Relaxed structures from a DFT study of these cases:
- (dimethylamino)trimethylsilane adsorbed on W(110), with half a layer of O in threefold hollows (2×1)
- the reaction SiMe3(NMe2) → C5H14NSi* + H* (by C-H scission, on the surface's metal atoms; SiMe3(NMe2) = (dimethylamino)trimethylsilane) on W(110), with half a layer of O in threefold hollows (2×1)
- the reaction SiMe3(NMe2) → SiMe3* + NMe2* (SiMe3(NMe2) = (dimethylamino)trimethylsilane) on W(110), with half a layer of O in threefold hollows (2×1)

They can include metastable forms and reference structures, such as a clean host or a free molecule. Learned potentials proposed many of the starting structures, and made any amorphous part.

A slab (C5H15NO8SiW64), relaxed in r2SCAN+rVV10 with the first 32 atoms held:
94
Lattice="10.9511 0 0 -3.6504 10.3248 0 0 0 27.5" pbc="T T F"
W 0.913 1.291 6
W 3.65 1.291 6
W 6.388 1.291 6
W 9.126 1.291 6
W 0 3.872 6
W 2.738 3.872 6
W 5.476 3.872 6
W 8.213 3.872 6
W -0.913 6.453 6
W 1.825 6.453 6
W 4.563 6.453 6
W 7.301 6.453 6
W -1.825 9.034 6
W 0.913 9.034 6
W 3.65 9.034 6
W 6.388 9.034 6
W 0 0 8.235
W 2.738 0 8.235
W 5.476 0 8.235
W 8.213 0 8.235
W -0.913 2.581 8.235
W 1.825 2.581 8.235
W 4.563 2.581 8.235
W 7.301 2.581 8.235
W -1.825 5.162 8.235
W 0.913 5.162 8.235
W 3.65 5.162 8.235
W 6.388 5.162 8.235
W -2.738 7.744 8.235
W 0 7.744 8.235
W 2.738 7.744 8.235
W 5.476 7.744 8.235
W 0.902 1.3 10.497
W 3.632 1.303 10.459
W 6.378 1.301 10.498
W 9.107 1.301 10.459
W -0.013 3.885 10.501
W 2.719 3.883 10.46
W 5.467 3.882 10.498
W 8.196 3.885 10.465
W -0.924 6.463 10.505
W 1.806 6.465 10.459
W 4.554 6.462 10.496
W 7.287 6.463 10.466
W -1.835 9.045 10.499
W 0.896 9.048 10.458
W 3.641 9.044 10.498
W 6.37 9.046 10.459
W 5.377 0.087 12.661
W 10.853 0.085 12.662
W 1.837 2.557 12.713
W 7.312 2.557 12.71
W 4.458 2.663 12.66
W 9.937 2.665 12.656
W 0.928 5.14 12.711
W 6.4 5.137 12.716
W 3.545 5.249 12.658
W 9.021 5.238 12.702
W 0.017 7.724 12.709
W 5.486 7.721 12.707
W 2.64 7.829 12.661
W 8.111 7.83 12.663
W -0.898 10.303 12.715
W 4.579 10.301 12.716
O 1.332 0.909 13.859
O 6.814 0.908 13.859
O 0.424 3.489 13.857
O 5.893 3.486 13.854
O -0.473 6.092 13.857
O 4.988 6.072 13.854
O -1.393 8.657 13.857
O 4.074 8.652 13.858
H 6.912 7.407 15.308
H 8.954 2.688 15.549
H -0.37 4.42 15.845
H 7.242 2.985 15.899
H 5.36 4.69 15.9
H -2.513 7.751 16.127
C 8.259 3.217 16.215
N 8.509 4.651 16.157
C 7.417 7.394 16.281
C -1.052 4.932 16.524
H -0.848 6.002 16.459
C 5.652 4.941 16.919
H 6.903 8.116 16.921
Si 7.357 5.681 17.019
H 8.414 2.802 17.225
H 4.926 5.663 17.302
H 5.574 4.038 17.531
H -0.83 4.594 17.547
C 7.85 5.792 18.826
H -2.158 6.323 18.969
H 7.953 4.801 19.275
H 7.081 6.327 19.389

A slab (C5H15NO8SiW64), relaxed in r2SCAN+rVV10 with the first 32 atoms held:
94
Lattice="10.9511 0 0 -3.6504 10.3248 0 0 0 27.5" pbc="T T F"
W 0.913 1.291 6
W 3.65 1.291 6
W 6.388 1.291 6
W 9.126 1.291 6
W 0 3.872 6
W 2.738 3.872 6
W 5.476 3.872 6
W 8.213 3.872 6
W -0.913 6.453 6
W 1.825 6.453 6
W 4.563 6.453 6
W 7.301 6.453 6
W -1.825 9.034 6
W 0.913 9.034 6
W 3.65 9.034 6
W 6.388 9.034 6
W 0 0 8.235
W 2.738 0 8.235
W 5.476 0 8.235
W 8.213 0 8.235
W -0.913 2.581 8.235
W 1.825 2.581 8.235
W 4.563 2.581 8.235
W 7.301 2.581 8.235
W -1.825 5.162 8.235
W 0.913 5.162 8.235
W 3.65 5.162 8.235
W 6.388 5.162 8.235
W -2.738 7.744 8.235
W 0 7.744 8.235
W 2.738 7.744 8.235
W 5.476 7.744 8.235
W 8.198 3.893 10.449
W 0.904 1.299 10.492
W 3.648 1.292 10.477
W 6.377 1.298 10.515
W 9.107 1.305 10.454
W -0.009 3.882 10.495
W 2.721 3.881 10.458
W 5.465 3.884 10.493
W -0.923 6.465 10.494
W 1.804 6.461 10.456
W 4.549 6.462 10.497
W 7.28 6.468 10.457
W -1.832 9.045 10.497
W 6.367 9.045 10.456
W 0.9 9.054 10.48
W 3.631 9.053 10.502
W 2.627 7.818 12.639
W 10.837 0.089 12.652
W 1.841 2.554 12.71
W 7.323 2.575 12.69
W 4.465 2.663 12.65
W 9.948 2.672 12.652
W 0.927 5.135 12.711
W 6.397 5.148 12.707
W 3.551 5.242 12.667
W 9.024 5.252 12.654
W -0.002 7.716 12.703
W 5.48 7.72 12.709
W 8.101 7.823 12.659
W -0.912 10.292 12.711
W 4.575 10.307 12.7
W 5.366 0.05 12.831
O 5.904 3.499 13.842
O 4.063 8.645 13.845
O 1.329 0.901 13.852
O 6.897 0.991 13.873
O 0.424 3.487 13.856
O -0.489 6.064 13.855
O 4.975 6.073 13.861
O -1.425 8.639 13.86
H 0.512 8.131 15.292
H -0.652 10.15 15.483
H 8.638 0.35 15.593
H 3.84 1.38 15.633
N 1.462 10.001 15.602
H 2.248 8.033 15.667
H 6.276 2.711 15.845
C 1.318 8.561 15.891
C 3.834 0.34 15.959
H 4.579 9.07 16.208
C 4.493 10.139 16.405
Si 6.391 0.364 16.72
C 6.243 2.214 16.812
H 1.056 8.379 16.94
H 3.648 0.312 17.041
H 8.697 0.027 17.326
H 5.327 2.52 17.322
H 7.083 2.583 17.408
C 2.362 10.027 18.442
H 2.654 8.982 18.561
H 1.32 10.124 18.751
H 6.611 0.285 19.148

A slab (C5H15NO8SiW64), relaxed in r2SCAN+rVV10 with the first 32 atoms held:
94
Lattice="10.9511 0 0 -3.6504 10.3248 0 0 0 27.5" pbc="T T F"
W 0.913 1.291 6
W 3.65 1.291 6
W 6.388 1.291 6
W 9.126 1.291 6
W 0 3.872 6
W 2.738 3.872 6
W 5.476 3.872 6
W 8.213 3.872 6
W -0.913 6.453 6
W 1.825 6.453 6
W 4.563 6.453 6
W 7.301 6.453 6
W -1.825 9.034 6
W 0.913 9.034 6
W 3.65 9.034 6
W 6.388 9.034 6
W 0 0 8.235
W 2.738 0 8.235
W 5.476 0 8.235
W 8.213 0 8.235
W -0.913 2.581 8.235
W 1.825 2.581 8.235
W 4.563 2.581 8.235
W 7.301 2.581 8.235
W -1.825 5.162 8.235
W 0.913 5.162 8.235
W 3.65 5.162 8.235
W 6.388 5.162 8.235
W -2.738 7.744 8.235
W 0 7.744 8.235
W 2.738 7.744 8.235
W 5.476 7.744 8.235
W 0.903 1.3 10.497
W 3.632 1.302 10.46
W 6.377 1.3 10.498
W 9.107 1.303 10.458
W -0.009 3.881 10.497
W 2.721 3.887 10.469
W 5.461 3.885 10.5
W 8.195 3.882 10.457
W -0.921 6.463 10.496
W 1.812 6.462 10.468
W 4.55 6.461 10.508
W 7.283 6.467 10.457
W -1.834 9.045 10.498
W 0.896 9.045 10.459
W 3.641 9.044 10.499
W 6.37 9.05 10.457
W 5.378 0.082 12.664
W 10.852 0.087 12.661
W 1.833 2.556 12.71
W 7.312 2.557 12.71
W 4.458 2.663 12.658
W 9.932 2.662 12.657
W 0.919 5.136 12.714
W 6.404 5.141 12.703
W 3.541 5.233 12.721
W 9.02 5.249 12.655
W 0.015 7.722 12.713
W 5.492 7.725 12.708
W 2.639 7.829 12.662
W 8.117 7.829 12.658
W -0.896 10.3 12.715
W 4.578 10.306 12.714
O 0.414 3.481 13.85
O 5.907 3.496 13.849
O 1.339 0.908 13.859
O 6.806 0.909 13.861
O -0.497 6.072 13.854
O 5.017 6.093 13.859
O -1.402 8.652 13.857
O 4.084 8.66 13.855
H 4.506 2.228 15.495
H 2.396 7.21 15.601
H 0.775 5.493 15.722
H 5.997 5.011 15.86
H 2.804 2.151 15.978
H 4.099 6.9 15.955
N 2.841 5.207 16.055
H 1.214 3.861 16.223
C 3.082 6.636 16.238
C 3.811 2.403 16.319
C 1.437 4.917 16.371
C 5.679 4.812 16.882
Si 3.941 4.151 16.968
H 4.071 1.692 17.109
H 6.365 4.073 17.306
H 2.899 6.961 17.275
H 1.194 5.188 17.409
H 5.786 5.731 17.463
C 3.414 4.14 18.77
H 2.463 3.628 18.924
H 3.321 5.151 19.174
H 4.167 3.619 19.367

A slab (C5H15NO8SiW64), relaxed in r2SCAN+rVV10 with the first 32 atoms held:
94
Lattice="10.9511 0 0 -3.6504 10.3248 0 0 0 27.5" pbc="T T F"
W 0.913 1.291 6
W 3.65 1.291 6
W 6.388 1.291 6
W 9.126 1.291 6
W 0 3.872 6
W 2.738 3.872 6
W 5.476 3.872 6
W 8.213 3.872 6
W -0.913 6.453 6
W 1.825 6.453 6
W 4.563 6.453 6
W 7.301 6.453 6
W -1.825 9.034 6
W 0.913 9.034 6
W 3.65 9.034 6
W 6.388 9.034 6
W 0 0 8.235
W 2.738 0 8.235
W 5.476 0 8.235
W 8.213 0 8.235
W -0.913 2.581 8.235
W 1.825 2.581 8.235
W 4.563 2.581 8.235
W 7.301 2.581 8.235
W -1.825 5.162 8.235
W 0.913 5.162 8.235
W 3.65 5.162 8.235
W 6.388 5.162 8.235
W -2.738 7.744 8.235
W 0 7.744 8.235
W 2.738 7.744 8.235
W 5.476 7.744 8.235
W 0.905 1.3 10.496
W 3.64 1.298 10.47
W 6.375 1.299 10.509
W 9.108 1.304 10.456
W -0.009 3.882 10.498
W 2.721 3.882 10.46
W 5.466 3.882 10.499
W 8.196 3.888 10.456
W -0.922 6.463 10.496
W 1.807 6.464 10.46
W 4.552 6.463 10.498
W 7.281 6.465 10.457
W -1.834 9.044 10.496
W 0.897 9.049 10.471
W 3.635 9.047 10.502
W 6.369 9.045 10.457
W 5.366 0.067 12.737
W 10.844 0.086 12.656
W 1.841 2.557 12.714
W 7.32 2.565 12.704
W 4.465 2.665 12.663
W 9.944 2.667 12.658
W 0.928 5.136 12.714
W 6.402 5.144 12.713
W 3.552 5.242 12.665
W 9.026 5.249 12.66
W 0.006 7.717 12.708
W 5.486 7.719 12.711
W 2.631 7.821 12.662
W 8.105 7.821 12.656
W -0.908 10.296 12.711
W 4.579 10.304 12.699
O -1.417 8.637 13.846
O 1.331 0.903 13.856
O 6.851 0.941 13.856
O 0.423 3.487 13.858
O 5.911 3.498 13.854
O -0.485 6.068 13.858
O 4.979 6.07 13.861
O 4.08 8.657 13.85
H 1.819 7.606 15.293
H 4.139 1.986 15.563
H 2.727 0.089 15.679
H 4.467 10.2 15.729
H 5.87 1.868 15.904
N 4.819 0.039 15.973
H -0.285 8.831 16.126
C 4.892 1.483 16.185
H 3.292 7.216 16.176
C 2.298 7.655 16.279
C -0.186 9.903 16.301
C 4.076 10.189 16.744
H 1.71 7.022 16.948
Si 2.382 9.427 16.881
H 7.738 0.886 17.129
H 4.679 1.761 17.23
H -0.443 10.115 17.349
H 4.763 9.602 17.36
C 1.937 9.453 18.705
H 0.987 8.959 18.916
H 5.535 0.146 19.099
H 2.711 8.927 19.272

A slab (C5H15NO8SiW64), relaxed in r2SCAN+rVV10 with the first 32 atoms held:
94
Lattice="10.9511 0 0 -3.6504 10.3248 0 0 0 27.5" pbc="T T F"
W 0.913 1.291 6
W 3.65 1.291 6
W 6.388 1.291 6
W 9.126 1.291 6
W 0 3.872 6
W 2.738 3.872 6
W 5.476 3.872 6
W 8.213 3.872 6
W -0.913 6.453 6
W 1.825 6.453 6
W 4.563 6.453 6
W 7.301 6.453 6
W -1.825 9.034 6
W 0.913 9.034 6
W 3.65 9.034 6
W 6.388 9.034 6
W 0 0 8.235
W 2.738 0 8.235
W 5.476 0 8.235
W 8.213 0 8.235
W -0.913 2.581 8.235
W 1.825 2.581 8.235
W 4.563 2.581 8.235
W 7.301 2.581 8.235
W -1.825 5.162 8.235
W 0.913 5.162 8.235
W 3.65 5.162 8.235
W 6.388 5.162 8.235
W -2.738 7.744 8.235
W 0 7.744 8.235
W 2.738 7.744 8.235
W 5.476 7.744 8.235
W 0.902 1.3 10.496
W 3.632 1.301 10.46
W 6.377 1.3 10.498
W 9.107 1.302 10.458
W -0.009 3.882 10.497
W 2.721 3.886 10.468
W 5.462 3.885 10.5
W 8.194 3.882 10.457
W -0.921 6.463 10.496
W 1.811 6.462 10.468
W 4.55 6.462 10.508
W 7.282 6.467 10.457
W -1.834 9.045 10.498
W 0.896 9.045 10.46
W 3.64 9.044 10.499
W 6.37 9.049 10.458
W 5.378 0.084 12.664
W 10.851 0.086 12.66
W 1.833 2.557 12.709
W 7.313 2.558 12.711
W 4.458 2.663 12.658
W 9.932 2.664 12.658
W 0.921 5.137 12.716
W 6.404 5.141 12.704
W 3.542 5.237 12.713
W 9.021 5.249 12.656
W 0.015 7.723 12.713
W 5.492 7.725 12.71
W 2.64 7.83 12.664
W 8.116 7.83 12.659
W -0.897 10.3 12.715
W 4.578 10.306 12.715
O 5.905 3.497 13.85
O 1.338 0.909 13.857
O 6.807 0.91 13.861
O 0.416 3.484 13.851
O -0.497 6.073 13.853
O 5.013 6.091 13.86
O -1.402 8.653 13.858
O 4.083 8.66 13.857
H 4.362 2.24 15.429
H 2.43 7.231 15.627
H 0.743 5.569 15.75
H 5.909 5.005 15.895
H 2.672 2.162 15.957
H 4.116 6.859 16.002
N 2.795 5.216 16.102
C 3.691 2.389 16.28
H 1.124 3.926 16.26
C 3.087 6.636 16.276
C 1.381 4.975 16.407
C 5.616 4.732 16.908
H 3.967 1.642 17.031
Si 3.862 4.111 16.986
H 6.294 3.946 17.25
H 2.905 6.976 17.308
H 1.138 5.255 17.443
H 5.76 5.599 17.556
C 3.332 4.051 18.785
H 2.356 3.581 18.913
H 3.286 5.048 19.231
H 4.054 3.468 19.363

A slab (C5H15NO8SiW64), relaxed in r2SCAN+rVV10 with the first 32 atoms held:
94
Lattice="10.9511 0 0 -3.6504 10.3248 0 0 0 27.5" pbc="T T F"
W 0.913 1.291 6
W 3.65 1.291 6
W 6.388 1.291 6
W 9.126 1.291 6
W 0 3.872 6
W 2.738 3.872 6
W 5.476 3.872 6
W 8.213 3.872 6
W -0.913 6.453 6
W 1.825 6.453 6
W 4.563 6.453 6
W 7.301 6.453 6
W -1.825 9.034 6
W 0.913 9.034 6
W 3.65 9.034 6
W 6.388 9.034 6
W 0 0 8.235
W 2.738 0 8.235
W 5.476 0 8.235
W 8.213 0 8.235
W -0.913 2.581 8.235
W 1.825 2.581 8.235
W 4.563 2.581 8.235
W 7.301 2.581 8.235
W -1.825 5.162 8.235
W 0.913 5.162 8.235
W 3.65 5.162 8.235
W 6.388 5.162 8.235
W -2.738 7.744 8.235
W 0 7.744 8.235
W 2.738 7.744 8.235
W 5.476 7.744 8.235
W 0.903 1.302 10.494
W 3.631 1.298 10.456
W 6.375 1.3 10.497
W 9.105 1.305 10.457
W -0.008 3.882 10.498
W 2.724 3.891 10.478
W 5.457 3.89 10.503
W 8.193 3.883 10.456
W -0.92 6.462 10.494
W 1.822 6.455 10.477
W 4.552 6.461 10.515
W 7.283 6.467 10.455
W -1.834 9.044 10.496
W 0.896 9.043 10.458
W 3.641 9.046 10.495
W 6.373 9.054 10.45
W 4.454 2.652 12.641
W 5.377 0.078 12.668
W 10.849 0.087 12.654
W 1.825 2.552 12.702
W 7.307 2.557 12.71
W 9.928 2.66 12.66
W 0.916 5.13 12.712
W 6.4 5.143 12.701
W 9.013 5.25 12.654
W 0.018 7.716 12.713
W 5.499 7.735 12.694
W 2.641 7.824 12.652
W 8.123 7.831 12.654
W -0.898 10.296 12.711
W 4.573 10.31 12.708
W 3.54 5.213 12.819
O 5.888 3.481 13.845
O 4.081 8.66 13.843
O 1.336 0.899 13.853
O 6.801 0.908 13.861
O 0.402 3.473 13.858
O -0.494 6.062 13.854
O 5.065 6.146 13.872
O -1.4 8.648 13.856
H 2.355 2.93 15.309
H 1.172 4.939 15.499
N 3.283 4.806 15.642
H 6.787 5.503 15.617
H 4.09 2.847 15.685
H 1.998 6.498 15.674
H 4.222 7.809 15.837
C 3.155 3.363 15.914
C 1.997 5.454 15.99
H 6.389 3.891 16.216
C 6.303 4.957 16.427
Si 4.551 5.502 16.754
C 4.382 7.353 16.812
H 2.893 3.164 16.961
H 1.796 5.416 17.07
H 5.307 7.771 17.221
H 6.866 5.16 17.344
H 3.568 7.659 17.473
C 4.182 4.854 18.483
H 4.471 3.809 18.607
H 3.141 4.958 18.793
H 4.784 5.441 19.182

A slab (C5H15NO8SiW64), relaxed in r2SCAN+rVV10 with the first 32 atoms held:
94
Lattice="10.9511 0 0 -3.6504 10.3248 0 0 0 27.5" pbc="T T F"
W 0.913 1.291 6
W 3.65 1.291 6
W 6.388 1.291 6
W 9.126 1.291 6
W 0 3.872 6
W 2.738 3.872 6
W 5.476 3.872 6
W 8.213 3.872 6
W -0.913 6.453 6
W 1.825 6.453 6
W 4.563 6.453 6
W 7.301 6.453 6
W -1.825 9.034 6
W 0.913 9.034 6
W 3.65 9.034 6
W 6.388 9.034 6
W 0 0 8.235
W 2.738 0 8.235
W 5.476 0 8.235
W 8.213 0 8.235
W -0.913 2.581 8.235
W 1.825 2.581 8.235
W 4.563 2.581 8.235
W 7.301 2.581 8.235
W -1.825 5.162 8.235
W 0.913 5.162 8.235
W 3.65 5.162 8.235
W 6.388 5.162 8.235
W -2.738 7.744 8.235
W 0 7.744 8.235
W 2.738 7.744 8.235
W 5.476 7.744 8.235
W 0.903 1.301 10.502
W 3.632 1.301 10.458
W 6.374 1.298 10.496
W 9.111 1.304 10.467
W -0.012 3.881 10.504
W 2.723 3.884 10.458
W 5.465 3.878 10.489
W 8.201 3.881 10.463
W -0.92 6.458 10.501
W 1.809 6.467 10.459
W 4.55 6.464 10.493
W 7.283 6.467 10.462
W -1.835 9.042 10.503
W 0.892 9.047 10.464
W 3.638 9.045 10.498
W 6.369 9.047 10.458
W 5.376 0.101 12.667
W 10.85 0.081 12.668
W 1.837 2.559 12.706
W 7.311 2.568 12.711
W 4.472 2.679 12.656
W 9.92 2.669 12.703
W 0.921 5.145 12.702
W 6.369 5.141 12.696
W 9.026 5.239 12.683
W 3.553 5.261 12.66
W 0.009 7.72 12.716
W 5.468 7.734 12.706
W 2.634 7.829 12.67
W 8.101 7.854 12.665
W -0.905 10.3 12.719
W 4.572 10.308 12.714
H 7.83 6.071 13.841
O 1.326 0.911 13.869
O 6.822 0.899 13.879
O 0.45 3.488 13.866
O 5.905 3.469 13.883
O -0.446 6.058 13.885
O 4.994 6.082 13.873
O -1.384 8.653 13.879
O 4.062 8.656 13.864
H 9.264 1.877 15.326
H 7.63 2.763 15.464
C 8.709 2.783 15.553
H 6.323 5.047 15.762
H -1.94 6.875 15.799
H 0.258 4.442 16.173
H 0.153 2.681 16.254
N 9.256 3.682 16.361
C -0.262 3.608 16.645
C 6.543 4.834 16.808
C -1.86 6.612 16.854
H 6.128 3.851 17.043
H -0.8 6.646 17.117
Si 8.335 4.965 17.245
H 5.998 5.571 17.406
H -2.368 7.388 17.435
H -0.107 3.651 17.725
C 8.571 4.561 19.055
H 8.285 3.53 19.276
H -1.356 4.714 19.398
H 7.93 5.216 19.651

A slab (C5H15NO8SiW64), relaxed in r2SCAN+rVV10 with the first 32 atoms held:
94
Lattice="10.9511 0 0 -3.6504 10.3248 0 0 0 27.5" pbc="T T F"
W 0.913 1.291 6
W 3.65 1.291 6
W 6.388 1.291 6
W 9.126 1.291 6
W 0 3.872 6
W 2.738 3.872 6
W 5.476 3.872 6
W 8.213 3.872 6
W -0.913 6.453 6
W 1.825 6.453 6
W 4.563 6.453 6
W 7.301 6.453 6
W -1.825 9.034 6
W 0.913 9.034 6
W 3.65 9.034 6
W 6.388 9.034 6
W 0 0 8.235
W 2.738 0 8.235
W 5.476 0 8.235
W 8.213 0 8.235
W -0.913 2.581 8.235
W 1.825 2.581 8.235
W 4.563 2.581 8.235
W 7.301 2.581 8.235
W -1.825 5.162 8.235
W 0.913 5.162 8.235
W 3.65 5.162 8.235
W 6.388 5.162 8.235
W -2.738 7.744 8.235
W 0 7.744 8.235
W 2.738 7.744 8.235
W 5.476 7.744 8.235
W 7.275 6.46 10.447
W 0.916 1.287 10.49
W 3.648 1.285 10.475
W 6.392 1.3 10.517
W 9.105 1.306 10.457
W -0.005 3.879 10.492
W 2.729 3.878 10.457
W 5.47 3.882 10.492
W 8.198 3.892 10.455
W -0.92 6.459 10.49
W 1.809 6.464 10.458
W 4.55 6.464 10.495
W -1.842 9.033 10.486
W 6.362 9.049 10.454
W 0.896 9.054 10.489
W 3.63 9.057 10.514
W 10.848 0.099 12.645
W 4.508 2.663 12.645
W 9.952 2.674 12.638
W 8.099 7.827 12.631
W 1.846 2.551 12.692
W 7.317 2.561 12.702
W 0.942 5.13 12.706
W 6.406 5.151 12.703
W 9.03 5.249 12.659
W 3.552 5.252 12.658
W -0.01 7.679 12.7
W 5.473 7.731 12.709
W 2.642 7.816 12.67
W 4.583 10.322 12.732
W 5.341 0.049 12.783
W -0.868 10.288 12.789
O 0.447 3.479 13.845
O 1.331 0.906 13.864
O 5.943 3.528 13.851
O -0.487 6.04 13.859
O 4.996 6.075 13.852
O -1.463 8.558 13.854
O 4.07 8.657 13.884
O 7.259 1.052 14.279
N 4.119 0.102 14.568
H 3.773 2.212 14.789
H 0.751 8.363 15.063
C 3.942 1.302 15.391
H 10.265 1.885 15.429
C 0.487 9.31 15.537
H 10.077 0.137 15.646
Si 7.853 1.262 15.871
H 7.89 3.732 15.92
C 9.708 1.116 15.966
H 3.051 1.206 16.023
H 4.818 1.477 16.022
H -0.493 9.199 16.006
H 1.236 9.504 16.302
H 6.304 3.159 16.416
H 3.489 9.281 16.444
C 7.372 2.951 16.481
H 9.962 1.224 17.027
C 3.541 10.236 16.971
H 6.217 0.136 17.405
H 7.677 3.033 17.529
H 4.241 10.115 17.802
